Relaxed structures from a DFT study of atomic Cu adsorbed on Al-terminated θ-CuAl2(001)

They can include metastable forms and reference structures, such as a clean host or a free molecule. Learned potentials proposed many of the starting structures, and made any amorphous part.

A slab (Al64Cu25), relaxed in rev-vdW-DF2 with the first 48 atoms held:
89
Lattice="12.0884 0 0 0 12.0884 0 0 0 22.5" pbc="T T F"
Al 3.979 0.957 6
Al 10.023 0.957 6
Al 0.957 2.065 6
Al 7.001 2.065 6
Al 5.088 3.979 6
Al 11.132 3.979 6
Al 2.065 5.088 6
Al 8.11 5.088 6
Al 3.979 7.001 6
Al 10.023 7.001 6
Al 0.957 8.11 6
Al 7.001 8.11 6
Al 5.088 10.023 6
Al 11.132 10.023 6
Al 2.065 11.132 6
Al 8.11 11.132 6
Cu 0 0 7.218
Cu 6.044 0 7.218
Cu 3.022 3.022 7.218
Cu 9.066 3.022 7.218
Cu 0 6.044 7.218
Cu 6.044 6.044 7.218
Cu 3.022 9.066 7.218
Cu 9.066 9.066 7.218
Al 2.065 0.957 8.435
Al 8.11 0.957 8.435
Al 5.088 2.065 8.435
Al 11.132 2.065 8.435
Al 0.957 3.979 8.435
Al 7.001 3.979 8.435
Al 3.979 5.088 8.435
Al 10.023 5.088 8.435
Al 2.065 7.001 8.435
Al 8.11 7.001 8.435
Al 5.088 8.11 8.435
Al 11.132 8.11 8.435
Al 0.957 10.023 8.435
Al 7.001 10.023 8.435
Al 3.979 11.132 8.435
Al 10.023 11.132 8.435
Cu 0 0 9.653
Cu 6.044 0 9.653
Cu 3.022 3.022 9.653
Cu 9.066 3.022 9.653
Cu 0 6.044 9.653
Cu 6.044 6.044 9.653
Cu 3.022 9.066 9.653
Cu 9.066 9.066 9.653
Al 7.006 8.105 10.677
Al 3.986 0.93 10.783
Al 10.025 0.964 10.797
Al 6.976 2.122 10.771
Al 5.087 4.007 10.813
Al 11.154 3.957 10.805
Al 2.058 5.086 10.797
Al 8.1 5.12 10.822
Al 3.955 6.998 10.829
Al 9.991 7.011 10.822
Al 0.9 8.135 10.771
Al 5.106 10.005 10.81
Al 11.104 10.024 10.813
Al 2.092 11.124 10.783
Al 8.113 11.156 10.829
Al 0.964 2.058 10.884
Cu 6.063 0.062 12.093
Cu 9.072 3.061 12.097
Cu 12.05 6.038 12.097
Cu 2.96 9.047 12.093
Cu 0.075 0.019 12.165
Cu 3.003 2.947 12.165
Cu 5.979 6.163 12.203
Cu 8.948 9.132 12.203
Cu 6.394 8.716 12.96
Al 2.482 0.54 13.08
Al 11.144 2.108 13.129
Al 5.164 2.174 13.087
Al 0.915 3.967 13.129
Al 7.011 4.055 13.147
Al 3.843 5.058 13.092
Al 8.203 6.908 13.133
Al 11.055 8.099 13.147
Al 0.848 9.947 13.087
Al 10.053 11.267 13.092
Al 8.071 1.152 13.159
Al 10.045 5.066 13.159
Al 1.87 7.039 13.159
Al 4.446 10.665 13.386
Al 4.383 7.646 13.657
Al 7.465 10.728 13.657

A slab (Al64Cu25), relaxed in rev-vdW-DF2 with the first 48 atoms held:
89
Lattice="12.0884 0 0 0 12.0884 0 0 0 22.5" pbc="T T F"
Al 3.979 0.957 6
Al 10.023 0.957 6
Al 0.957 2.065 6
Al 7.001 2.065 6
Al 5.088 3.979 6
Al 11.132 3.979 6
Al 2.065 5.088 6
Al 8.11 5.088 6
Al 3.979 7.001 6
Al 10.023 7.001 6
Al 0.957 8.11 6
Al 7.001 8.11 6
Al 5.088 10.023 6
Al 11.132 10.023 6
Al 2.065 11.132 6
Al 8.11 11.132 6
Cu 0 0 7.218
Cu 6.044 0 7.218
Cu 3.022 3.022 7.218
Cu 9.066 3.022 7.218
Cu 0 6.044 7.218
Cu 6.044 6.044 7.218
Cu 3.022 9.066 7.218
Cu 9.066 9.066 7.218
Al 2.065 0.957 8.435
Al 8.11 0.957 8.435
Al 5.088 2.065 8.435
Al 11.132 2.065 8.435
Al 0.957 3.979 8.435
Al 7.001 3.979 8.435
Al 3.979 5.088 8.435
Al 10.023 5.088 8.435
Al 2.065 7.001 8.435
Al 8.11 7.001 8.435
Al 5.088 8.11 8.435
Al 11.132 8.11 8.435
Al 0.957 10.023 8.435
Al 7.001 10.023 8.435
Al 3.979 11.132 8.435
Al 10.023 11.132 8.435
Cu 0 0 9.653
Cu 6.044 0 9.653
Cu 3.022 3.022 9.653
Cu 9.066 3.022 9.653
Cu 0 6.044 9.653
Cu 6.044 6.044 9.653
Cu 3.022 9.066 9.653
Cu 9.066 9.066 9.653
Al 9.984 0.921 10.781
Al 3.954 0.956 10.814
Al 0.929 2.094 10.809
Al 6.967 2.088 10.789
Al 5.1 3.994 10.815
Al 11.129 3.981 10.815
Al 2.101 5.126 10.781
Al 8.127 5.081 10.785
Al 4.008 7.029 10.831
Al 10.03 6.984 10.785
Al 0.934 8.143 10.789
Al 6.997 8.113 10.782
Al 11.117 10.011 10.816
Al 8.081 11.102 10.831
Al 2.066 11.157 10.814
Al 5.109 10.002 10.872
Cu 6.006 0.023 12.105
Cu 12.059 0.018 12.12
Cu 9.065 2.993 12.103
Cu 3.004 3.051 12.12
Cu 0.029 6.046 12.104
Cu 2.999 9.104 12.106
Cu 6.098 6.088 12.203
Cu 9.023 9.013 12.203
Al 2.06 0.962 13.114
Al 8.086 1.009 13.123
Al 5.052 2.088 13.127
Al 11.152 2.067 13.097
Al 6.943 3.892 13.082
Al 0.955 3.959 13.097
Al 3.936 5.114 13.096
Al 8.566 6.545 13.087
Al 2.013 7.025 13.123
Al 11.218 8.168 13.082
Al 0.935 10.058 13.127
Al 3.909 11.202 13.091
Al 9.996 11.174 13.096
Cu 6.879 8.232 13.318
Al 10.386 4.724 13.395
Al 4.57 7.825 13.506
Al 7.284 10.54 13.505

A slab (Al64Cu25), relaxed in rev-vdW-DF2 with the first 48 atoms held:
89
Lattice="12.0884 0 0 0 12.0884 0 0 0 22.5" pbc="T T F"
Al 3.979 0.957 6
Al 10.023 0.957 6
Al 0.957 2.065 6
Al 7.001 2.065 6
Al 5.088 3.979 6
Al 11.132 3.979 6
Al 2.065 5.088 6
Al 8.11 5.088 6
Al 3.979 7.001 6
Al 10.023 7.001 6
Al 0.957 8.11 6
Al 7.001 8.11 6
Al 5.088 10.023 6
Al 11.132 10.023 6
Al 2.065 11.132 6
Al 8.11 11.132 6
Cu 0 0 7.218
Cu 6.044 0 7.218
Cu 3.022 3.022 7.218
Cu 9.066 3.022 7.218
Cu 0 6.044 7.218
Cu 6.044 6.044 7.218
Cu 3.022 9.066 7.218
Cu 9.066 9.066 7.218
Al 2.065 0.957 8.435
Al 8.11 0.957 8.435
Al 5.088 2.065 8.435
Al 11.132 2.065 8.435
Al 0.957 3.979 8.435
Al 7.001 3.979 8.435
Al 3.979 5.088 8.435
Al 10.023 5.088 8.435
Al 2.065 7.001 8.435
Al 8.11 7.001 8.435
Al 5.088 8.11 8.435
Al 11.132 8.11 8.435
Al 0.957 10.023 8.435
Al 7.001 10.023 8.435
Al 3.979 11.132 8.435
Al 10.023 11.132 8.435
Cu 0 0 9.653
Cu 6.044 0 9.653
Cu 3.022 3.022 9.653
Cu 9.066 3.022 9.653
Cu 0 6.044 9.653
Cu 6.044 6.044 9.653
Cu 3.022 9.066 9.653
Cu 9.066 9.066 9.653
Al 9.989 0.918 10.781
Al 3.962 0.962 10.79
Al 6.989 2.05 10.815
Al 0.96 2.062 10.814
Al 5.122 3.955 10.788
Al 11.161 3.95 10.812
Al 2.105 5.121 10.78
Al 8.134 5.089 10.814
Al 4.007 7.03 10.834
Al 10.022 6.977 10.814
Al 0.972 8.122 10.815
Al 5.088 10.023 10.775
Al 11.156 9.989 10.788
Al 2.06 11.148 10.79
Al 8.081 11.104 10.834
Al 6.976 8.135 10.876
Cu 3.024 3.048 12.102
Cu 9.085 2.994 12.12
Cu 0.029 6.027 12.119
Cu 6.079 6.022 12.106
Cu 9.089 9.032 12.106
Cu 12.063 12.087 12.102
Cu 3.067 9.114 12.203
Cu 5.997 12.044 12.203
Al 8.156 0.937 13.097
Al 5.144 2.147 13.088
Al 11.14 2.084 13.096
Al 0.939 3.971 13.097
Al 7.034 3.955 13.125
Al 4.002 5.028 13.122
Al 10.027 5.085 13.112
Al 8.178 6.932 13.087
Al 2.086 6.955 13.098
Al 11.156 8.077 13.125
Al 0.876 9.967 13.087
Al 10.084 11.109 13.123
Al 3.549 11.562 13.09
Cu 5.244 9.868 13.289
Al 1.725 1.298 13.376
Al 4.783 7.572 13.522
Al 7.539 10.328 13.522

A slab (Al64Cu25), relaxed in rev-vdW-DF2 with the first 48 atoms held:
89
Lattice="12.0884 0 0 0 12.0884 0 0 0 22.5" pbc="T T F"
Al 3.979 0.957 6
Al 10.023 0.957 6
Al 0.957 2.065 6
Al 7.001 2.065 6
Al 5.088 3.979 6
Al 11.132 3.979 6
Al 2.065 5.088 6
Al 8.11 5.088 6
Al 3.979 7.001 6
Al 10.023 7.001 6
Al 0.957 8.11 6
Al 7.001 8.11 6
Al 5.088 10.023 6
Al 11.132 10.023 6
Al 2.065 11.132 6
Al 8.11 11.132 6
Cu 0 0 7.218
Cu 6.044 0 7.218
Cu 3.022 3.022 7.218
Cu 9.066 3.022 7.218
Cu 0 6.044 7.218
Cu 6.044 6.044 7.218
Cu 3.022 9.066 7.218
Cu 9.066 9.066 7.218
Al 2.065 0.957 8.435
Al 8.11 0.957 8.435
Al 5.088 2.065 8.435
Al 11.132 2.065 8.435
Al 0.957 3.979 8.435
Al 7.001 3.979 8.435
Al 3.979 5.088 8.435
Al 10.023 5.088 8.435
Al 2.065 7.001 8.435
Al 8.11 7.001 8.435
Al 5.088 8.11 8.435
Al 11.132 8.11 8.435
Al 0.957 10.023 8.435
Al 7.001 10.023 8.435
Al 3.979 11.132 8.435
Al 10.023 11.132 8.435
Cu 0 0 9.653
Cu 6.044 0 9.653
Cu 3.022 3.022 9.653
Cu 9.066 3.022 9.653
Cu 0 6.044 9.653
Cu 6.044 6.044 9.653
Cu 3.022 9.066 9.653
Cu 9.066 9.066 9.653
Al 10.016 0.947 10.819
Al 3.964 0.951 10.82
Al 0.948 2.094 10.809
Al 6.995 2.08 10.82
Al 5.097 3.972 10.819
Al 11.133 3.986 10.847
Al 2.058 5.088 10.847
Al 8.138 5.096 10.809
Al 3.951 6.992 10.81
Al 10.031 7 10.847
Al 0.956 8.102 10.847
Al 6.991 8.116 10.819
Al 5.093 10.008 10.82
Al 11.141 9.994 10.809
Al 2.072 11.141 10.819
Al 8.124 11.137 10.82
Cu 0 6.044 12.008
Cu 0 0 12.121
Cu 6.044 0 12.13
Cu 3.014 3.046 12.144
Cu 9.091 3.03 12.144
Cu 6.044 6.044 12.121
Cu 9.074 9.042 12.144
Cu 2.998 9.058 12.144
Al 8.157 0.915 13.101
Al 2.084 0.952 13.12
Al 5.129 2.113 13.101
Al 11.236 2.138 13.07
Al 6.996 3.96 13.119
Al 3.907 5.19 13.07
Al 8.183 6.896 13.069
Al 5.092 8.129 13.121
Al 0.853 9.95 13.07
Al 6.959 9.975 13.101
Al 10.003 11.136 13.12
Al 3.931 11.173 13.101
Al 1.012 4.054 13.325
Al 10.099 5.032 13.325
Al 1.991 7.054 13.323
Al 11.077 8.035 13.325
Cu 0.001 6.045 14.442

A slab (Al64Cu25), relaxed in rev-vdW-DF2 with the first 48 atoms held:
89
Lattice="12.0884 0 0 0 12.0884 0 0 0 22.5" pbc="T T F"
Al 3.979 0.957 6
Al 10.023 0.957 6
Al 0.957 2.065 6
Al 7.001 2.065 6
Al 5.088 3.979 6
Al 11.132 3.979 6
Al 2.065 5.088 6
Al 8.11 5.088 6
Al 3.979 7.001 6
Al 10.023 7.001 6
Al 0.957 8.11 6
Al 7.001 8.11 6
Al 5.088 10.023 6
Al 11.132 10.023 6
Al 2.065 11.132 6
Al 8.11 11.132 6
Cu 0 0 7.218
Cu 6.044 0 7.218
Cu 3.022 3.022 7.218
Cu 9.066 3.022 7.218
Cu 0 6.044 7.218
Cu 6.044 6.044 7.218
Cu 3.022 9.066 7.218
Cu 9.066 9.066 7.218
Al 2.065 0.957 8.435
Al 8.11 0.957 8.435
Al 5.088 2.065 8.435
Al 11.132 2.065 8.435
Al 0.957 3.979 8.435
Al 7.001 3.979 8.435
Al 3.979 5.088 8.435
Al 10.023 5.088 8.435
Al 2.065 7.001 8.435
Al 8.11 7.001 8.435
Al 5.088 8.11 8.435
Al 11.132 8.11 8.435
Al 0.957 10.023 8.435
Al 7.001 10.023 8.435
Al 3.979 11.132 8.435
Al 10.023 11.132 8.435
Cu 0 0 9.653
Cu 6.044 0 9.653
Cu 3.022 3.022 9.653
Cu 9.066 3.022 9.653
Cu 0 6.044 9.653
Cu 6.044 6.044 9.653
Cu 3.022 9.066 9.653
Cu 9.066 9.066 9.653
Al 3.997 0.923 10.779
Al 10.026 0.958 10.802
Al 6.994 2.083 10.796
Al 5.094 3.961 10.795
Al 2.064 5.084 10.803
Al 8.091 5.122 10.779
Al 3.983 7.005 10.814
Al 9.988 7.019 10.779
Al 0.939 8.116 10.796
Al 11.15 10.016 10.795
Al 2.099 11.114 10.778
Al 8.106 11.127 10.814
Al 0.96 2.063 10.862
Al 11.128 3.983 10.863
Al 7 8.111 10.871
Al 5.087 10.024 10.876
Cu 6.012 6.064 12.119
Cu 3.043 9.032 12.12
Cu 9.046 9.098 12.119
Cu 6.08 12.068 12.12
Cu 0.095 0.013 12.152
Cu 3.01 2.928 12.152
Cu 9.077 3.118 12.153
Cu 11.992 6.034 12.153
Al 2.503 0.519 13.073
Al 8.184 1.027 13.098
Al 5.137 2.065 13.114
Al 11.16 2.095 13.127
Al 0.928 3.95 13.127
Al 6.949 3.976 13.114
Al 3.916 5.011 13.102
Al 9.593 5.518 13.075
Al 1.994 6.929 13.099
Al 11.135 8.161 13.114
Al 0.957 9.973 13.114
Al 10.102 11.192 13.103
Al 4.637 7.655 13.499
Al 7.457 10.473 13.499
Al 7.64 7.469 13.592
Al 4.456 10.655 13.603
Cu 6.049 9.062 14.761
